Relaxed point defects in Ru4PoTe7 (R3)

Each is one defect in a periodic cell, named by the atoms that it adds and removes. Nearby atoms may have rearranged, and its site needn't be the most stable one. Unless it was free, the lattice is the bulk crystal's, which may come from another functional.

Po in place of one Ru atom (Po5Ru15Te28, charge +3, atomic moments summing to 0.9 μB), relaxed in r2SCAN+rVV10:
48
Lattice="0 0 11.0962 0 10.5625 3.6987 -9.1474 -5.2813 3.6987" pbc="T T T"
Ru -6.799 -1.312 3.664
Ru -2.335 -1.342 3.701
Ru -4.574 2.641 3.704
Ru -0.002 2.693 3.691
Ru -2.269 6.552 3.69
Po -0.004 0.002 4.101
Te -3.407 0.677 5.058
Te -6.869 2.598 5.083
Te -3.393 4.613 5.062
Te -7.861 -3.037 5.213
Te -6.585 5.309 5.858
Te -5.681 -0.668 6.012
Te -1.11 3.285 6.017
Te -1.181 7.229 6.02
Te -9.142 -0.015 6.975
Te 0 0 6.969
Te -4.564 7.926 6.972
Ru -4.574 -2.639 7.403
Ru -6.872 1.251 7.376
Ru -2.258 1.314 7.352
Ru -4.529 5.335 7.388
Ru 0 5.28 7.399
Po -4.565 2.648 7.795
Te -6.87 -2.67 8.771
Te -3.455 -0.62 8.756
Te -2.29 5.318 8.774
Te -7.858 3.073 8.901
Te -1.289 2.191 9.576
Te -6.871 -0.025 9.702
Te -5.671 5.913 9.717
Te -2.296 7.961 9.708
Te -4.588 2.637 10.67
Ru -4.619 0.048 11.062
Po 0 -0.001 11.092
Ru -6.811 3.929 11.103
Ru -2.356 3.978 11.074
Ru 0 7.967 11.055
Po -4.582 -2.641 11.491
Po -0.007 5.296 11.488
Te -7.965 -1.967 12.455
Te -8.015 2.002 12.453
Te -3.467 5.932 12.465
Te -2.576 -0.016 12.616
Te -1.266 8.325 13.253
Te -5.734 0.677 13.413
Te -2.298 2.694 13.394
Te -5.739 4.585 13.421
Ru -6.889 6.571 14.751

Po in place of one Ru atom (Po5Ru15Te28, charge +5, atomic moments summing to 0.9 μB), relaxed in r2SCAN+rVV10:
48
Lattice="0 0 11.0962 0 10.5625 3.6987 -9.1474 -5.2813 3.6987" pbc="T T T"
Ru -6.806 -1.328 3.666
Ru -4.573 2.635 3.709
Ru -0.006 2.68 3.691
Ru -2.262 6.556 3.698
Po -0.008 -0.004 4.107
Te -3.408 0.676 5.064
Te -6.868 2.594 5.076
Te -3.393 4.602 5.067
Te -7.858 -3.029 5.232
Te -6.569 5.3 5.847
Te -5.677 -0.668 6.023
Te -1.104 3.284 6.02
Te -1.19 7.228 6.025
Te -9.141 -0.023 6.978
Te -4.569 7.921 6.975
Ru -6.878 1.264 7.374
Ru -2.242 1.303 7.371
Po -9.144 5.275 7.398
Ru -4.546 5.33 7.402
Ru 0 5.275 7.406
Ru -2.33 9.211 7.4
Po -4.562 2.643 7.8
Te -6.867 -2.674 8.773
Te -3.462 -0.636 8.759
Te -2.295 5.315 8.777
Te -7.848 3.033 8.931
Te -1.3 2.22 9.555
Te -6.866 -0.033 9.71
Te -5.666 5.916 9.725
Te -2.297 7.957 9.715
Te -4.59 2.63 10.675
Ru -4.602 0.043 11.059
Ru -6.825 3.926 11.094
Ru -2.352 3.955 11.087
Ru -4.573 7.917 11.106
Po -0.009 5.292 11.496
Te -7.958 -1.977 12.46
Te -8.021 1.994 12.463
Te -3.471 5.923 12.466
Te -2.588 -0.016 12.632
Te -1.269 8.308 13.246
Te -5.733 0.676 13.421
Te -2.298 2.688 13.411
Te -5.738 4.574 13.425
Te -9.142 5.275 14.367
Ru -9.145 2.688 14.767
Ru -6.896 6.571 14.758
Po -4.577 7.914 15.197

Te in place of one Ru atom (Po4Ru15Te29, charge +2), relaxed in r2SCAN+rVV10:
48
Lattice="0 0 11.0962 0 10.5625 3.6987 -9.1474 -5.2813 3.6987" pbc="T T T"
Te -4.564 -2.635 3.272
Ru -6.791 -1.297 3.664
Ru -2.335 -1.343 3.699
Ru -4.573 2.642 3.7
Ru -2.274 6.534 3.689
Po 0 0.007 4.096
Te -3.409 0.675 5.061
Te -6.87 2.605 5.08
Te -3.396 4.611 5.066
Te -7.889 -3.063 5.175
Te -6.614 5.312 5.886
Te -5.693 -0.672 6.012
Te -1.114 3.278 6.024
Te -1.188 7.229 6.013
Te -9.144 -0.019 6.975
Ru -9.145 -2.583 7.397
Ru -4.575 -2.639 7.398
Ru -6.877 1.257 7.377
Ru -2.26 1.306 7.366
Ru -4.525 5.334 7.381
Ru 0 5.282 7.398
Po -4.567 2.646 7.795
Te -6.87 -2.669 8.769
Te -3.444 -0.629 8.767
Te -2.289 5.313 8.773
Te -7.872 3.094 8.879
Te -1.275 2.173 9.596
Te -6.871 -0.021 9.702
Te -5.685 5.921 9.707
Te -2.292 7.96 9.711
Te -4.584 2.636 10.667
Te 0 10.556 10.671
Ru -4.627 0.048 11.069
Te -0.002 0 11.094
Ru -6.809 3.932 11.087
Ru -2.352 3.973 11.074
Ru -0.003 7.96 11.055
Po -4.581 -2.645 11.492
Po -0.002 5.298 11.488
Te -7.959 -1.964 12.462
Te -8.015 2.011 12.45
Te -3.458 5.939 12.463
Te -2.552 -0.022 12.591
Te -1.24 8.355 13.295
Te -5.732 0.678 13.407
Te -2.292 2.685 13.394
Te -5.738 4.589 13.416
Ru -6.889 6.573 14.757

Te in place of one Ru atom (Po4Ru15Te29, charge +4), relaxed in r2SCAN+rVV10:
48
Lattice="0 0 11.0962 0 10.5625 3.6987 -9.1474 -5.2813 3.6987" pbc="T T T"
Te -4.566 -2.634 3.272
Ru -6.807 -1.329 3.666
Ru -2.325 -1.339 3.693
Ru -4.574 2.641 3.705
Ru -0.008 2.687 3.689
Ru -2.26 6.568 3.689
Po 0 0.003 4.105
Te -3.412 0.677 5.056
Te -3.398 4.62 5.062
Te -7.883 -3.055 5.204
Te -5.687 -0.669 6.016
Te -1.111 3.292 6.017
Te -1.173 7.232 6.019
Te -9.142 -0.018 6.972
Te -0.002 -0.002 6.966
Ru -4.574 -2.639 7.403
Ru -6.884 1.271 7.372
Ru -2.251 1.311 7.352
Ru -4.556 5.338 7.396
Po -4.566 2.649 7.794
Te -6.869 -2.667 8.773
Te -3.448 -0.629 8.752
Te -2.293 5.309 8.771
Te -7.866 3.099 8.889
Te -1.282 2.165 9.585
Te -6.869 -0.017 9.703
Te -5.679 5.922 9.722
Te -2.297 7.957 9.704
Te -4.586 2.635 10.669
Ru -9.146 -0.001 11.102
Ru -4.594 0.045 11.056
Te -0.001 0 11.093
Ru -6.816 3.931 11.099
Ru -2.344 3.959 11.079
Po -4.58 -2.645 11.492
Po -0.007 5.297 11.49
Te -7.973 -1.975 12.456
Te -8.012 1.999 12.457
Te -3.459 5.934 12.461
Te -2.553 -0.022 12.606
Te -1.246 8.346 13.265
Te -5.729 0.671 13.415
Te -2.295 2.687 13.401
Te -5.732 4.583 13.42
Ru -9.146 2.692 14.759
Ru -6.899 6.567 14.754
Te -6.873 2.607 16.172
Te -6.607 5.317 16.961

Te in place of one Ru atom (Po4Ru15Te29, charge +3, atomic moments summing to 0.9 μB), relaxed in r2SCAN+rVV10:
48
Lattice="0 0 11.0962 0 10.5625 3.6987 -9.1474 -5.2813 3.6987" pbc="T T T"
Te -4.566 -2.635 3.272
Ru -6.8 -1.311 3.666
Ru -2.331 -1.342 3.695
Ru -4.574 2.641 3.706
Ru -0.002 2.692 3.69
Ru -2.266 6.553 3.688
Po -0.004 0.005 4.102
Te -3.408 0.675 5.059
Te -3.396 4.617 5.063
Te -7.885 -3.061 5.187
Te -6.613 5.313 5.876
Te -5.688 -0.671 6.013
Te -1.112 3.284 6.017
Te -1.18 7.231 6.016
Te -9.142 -0.018 6.974
Ru -4.575 -2.638 7.404
Ru -6.879 1.263 7.375
Ru -2.255 1.31 7.36
Ru -4.54 5.336 7.387
Ru -0.001 5.279 7.4
Po -4.565 2.649 7.796
Te -6.871 -2.666 8.771
Te -3.445 -0.627 8.76
Te -2.292 5.312 8.773
Te -7.868 3.097 8.884
Te -1.279 2.167 9.593
Te -6.871 -0.018 9.705
Te -5.68 5.922 9.714
Te -2.297 7.958 9.707
Te -4.588 2.635 10.668
Te -0.001 10.558 10.67
Ru -4.609 0.046 11.063
Te 0 -0.001 11.092
Ru -6.814 3.935 11.094
Ru -2.35 3.966 11.076
Ru -0.001 7.965 11.054
Po -4.58 -2.644 11.492
Po -0.007 5.297 11.49
Te -7.966 -1.971 12.46
Te -8.012 2.004 12.451
Te -3.457 5.937 12.462
Te -2.55 -0.022 12.598
Te -1.241 8.352 13.278
Te -5.73 0.675 13.411
Te -2.296 2.687 13.397
Te -5.733 4.585 13.419
Ru -6.893 6.569 14.755
Te -6.874 2.605 16.175

Te in place of one Ru atom (Po4Ru15Te29, charge +5, atomic moments summing to 0.9 μB), loosely relaxed in r2SCAN+rVV10:
48
Lattice="0 0 11.0962 0 10.5625 3.6987 -9.1474 -5.2813 3.6987" pbc="T T T"
Te -4.569 -2.638 3.271
Ru -6.812 -1.337 3.662
Ru -2.329 -1.336 3.682
Ru -0.001 2.69 3.683
Ru -2.257 6.565 3.694
Po -0.006 0.009 4.106
Te -3.416 0.683 5.061
Te -3.402 4.613 5.063
Te -7.884 -3.061 5.202
Te -5.691 -0.67 6.019
Te -1.105 3.291 6.011
Te -1.185 7.24 6.019
Te -9.136 -0.014 6.975
Ru -6.881 1.284 7.367
Ru -2.236 1.306 7.367
Ru -4.565 5.335 7.397
Ru 0 5.282 7.404
Po -4.557 2.65 7.799
Te -6.866 -2.666 8.773
Te -3.452 -0.634 8.752
Te -2.303 5.309 8.767
Te -7.858 3.07 8.901
Te -1.291 2.191 9.565
Te -6.863 -0.015 9.706
Te -5.677 5.922 9.722
Te -2.299 7.962 9.698
Te -4.587 2.637 10.671
Ru -4.589 0.049 11.051
Te 0 0 11.091
Ru -6.832 3.926 11.082
Ru -2.338 3.946 11.081
Ru -4.572 7.92 11.101
Ru -0.011 7.974 11.073
Po -4.571 -2.64 11.494
Po -0.006 5.295 11.495
Te -7.964 -1.979 12.456
Te -8.02 1.998 12.471
Te -3.454 5.929 12.458
Te -2.555 -0.009 12.599
Te -1.247 8.348 13.277
Te -5.728 0.667 13.415
Te -2.293 2.689 13.41
Te -5.735 4.584 13.412
Te -9.136 5.278 14.369
Ru -4.577 2.641 14.792
Ru -6.891 6.574 14.763
Te -6.873 2.608 16.162
Te -6.61 5.309 16.963

Ru in place of one Te atom (Po9Ru37Te62, charge +4), relaxed in r2SCAN+rVV10:
108
Lattice="4.5737 -7.9219 -11.0962 4.5737 7.9219 -11.0962 9.1474 0 11.0962" pbc="T T T"
Ru 9.15 0.002 -22.172
Po 9.154 0.004 -17.624
Te 6.833 -2.6 -16.174
Te 12.559 -0.701 -16.169
Te 8.054 3.311 -16.17
Ru 9.171 -2.356 -14.863
Ru 7.09 1.164 -14.862
Ru 11.179 1.197 -14.864
Ru 9.144 0 -14.334
Te 5.708 -4.642 -13.428
Te 11.476 -2.672 -13.428
Te 5.667 -0.677 -13.432
Te 14.888 -0.66 -13.424
Te 10.3 3.352 -13.431
Te 6.849 5.306 -13.425
Te 7.971 -2.028 -12.484
Te 11.495 -0.001 -12.485
Te 7.976 2.036 -12.485
Ru 9.147 0.001 -11.304
Ru 6.898 -4.006 -11.111
Ru 13.744 0.06 -11.109
Ru 6.802 3.957 -11.111
Po 4.571 -2.654 -10.688
Po 13.743 -2.635 -10.692
Po 9.14 5.298 -10.691
Te 10.309 -1.987 -9.764
Te 6.843 -0.013 -9.759
Te 10.287 2.002 -9.764
Te 5.693 -5.957 -9.667
Te 16.035 -0.008 -9.67
Te 5.716 5.968 -9.671
Te 7.986 -3.311 -8.79
Te 12.601 0.659 -8.791
Te 6.854 2.662 -8.795
Te 4.573 -2.648 -7.828
Te 13.73 -2.631 -7.832
Te 9.138 5.288 -7.831
Ru 9.154 -5.277 -7.393
Ru 6.831 -1.345 -7.432
Ru 11.476 -1.33 -7.435
Ru 15.97 -1.328 -7.35
Ru 4.573 2.637 -7.393
Ru 13.717 2.649 -7.391
Ru 9.133 2.686 -7.44
Ru 4.584 -5.24 -7.344
Ru 6.891 6.578 -7.348
Po 9.156 0.003 -7.002
Te 14.842 0.672 -6.051
Te 6.887 -5.264 -6.048
Te 10.287 -3.281 -6.034
Te 5.736 0.656 -6.032
Te 11.417 2.629 -6.032
Te 5.717 4.597 -6.049
Te 12.594 -4.632 -5.087
Te 6.857 -2.588 -5.082
Te 3.414 -0.663 -5.084
Te 12.538 -0.687 -5.084
Te 8.05 3.286 -5.083
Te 11.439 5.301 -5.085
Te 9.148 0.004 -4.123
Ru 11.457 -6.632 -3.722
Ru 4.58 -2.627 -3.691
Ru 9.128 -2.595 -3.719
Ru 13.711 -2.642 -3.696
Ru 2.251 1.317 -3.72
Ru 6.911 1.318 -3.718
Ru 11.413 1.283 -3.717
Ru 9.158 5.272 -3.689
Ru 13.735 5.319 -3.719
Po 9.115 -5.283 -3.291
Po 13.749 2.615 -3.297
Po 4.591 2.674 -3.295
Te 11.41 -2.666 -2.326
Te 5.709 -0.622 -2.325
Te 10.329 3.289 -2.327
Te 12.547 -5.968 -1.37
Te 8.025 -1.97 -1.382
Te 2.281 0.045 -1.372
Te 11.419 0.014 -1.381
Te 8.002 1.965 -1.38
Te 12.622 5.931 -1.369
Te 9.147 -5.271 -0.416
Te 4.577 2.638 -0.422
Te 13.711 2.644 -0.422
Ru 6.896 -3.982 -0.036
Ru 11.394 -3.993 -0.018
Ru 9.147 0.001 0.006
Ru 13.725 0.045 -0.034
Ru 4.567 0.056 -0.017
Ru 6.823 3.946 -0.034
Ru 11.483 3.943 -0.017
Te 10.299 -1.989 1.367
Te 6.847 -0.005 1.369
Te 10.291 1.995 1.367
Te 11.444 -5.253 2.336
Te 7.974 -3.307 2.314
Te 3.449 0.645 2.335
Te 12.602 0.646 2.312
Te 6.867 2.67 2.31
Te 12.553 4.619 2.336
Ru 11.475 -1.353 3.68
Ru 6.811 -1.334 3.684
Ru 9.156 2.697 3.68
Po 9.154 0.002 4.103
Te 10.285 -3.283 5.069
Te 5.733 0.661 5.068
Te 11.426 2.629 5.069
Te 9.144 0.003 6.975
